Relaxed crystal structures

Ge3As2Te6 (R-3m), relaxed in optB86b-vdW:
{"group": "R-3m", "cell": {"a": 4.158, "c": 59.97}, "sites": [["Ge", "3a", 0, 0, 0], ["Ge", "6c", 0, 0, 0.2746], ["As", "6c", 0, 0, 0.4514], ["Te", "6c", 0, 0, 0.0873], ["Te", "6c", 0, 0, 0.1895], ["Te", "6c", 0, 0, 0.3625]]}

GeAs2Te4 (R-3m), relaxed in optB86b-vdW:
{"group": "R-3m", "cell": {"a": 4.114, "c": 39.773}, "sites": [["Ge", "3a", 0, 0, 0], ["As", "6c", 0, 0, 0.4242], ["Te", "6c", 0, 0, 0.1304], ["Te", "6c", 0, 0, 0.289]]}

GeTe (Imm2), relaxed in optB86b-vdW:
{"group": "Imm2", "cell": {"a": 4.19, "b": 5.983, "c": 4.339}, "sites": [["Ge", "2a", 0, 0, 0], ["Te", "2b", 0, 0.5, 0.0622]]}

GeTe (I4mm), relaxed in optB86b-vdW:
{"group": "I4mm", "cell": {"a": 4.23, "c": 6.038}, "sites": [["Ge", "2a", 0, 0, 0], ["Te", "2a", 0, 0, 0.4628]]}
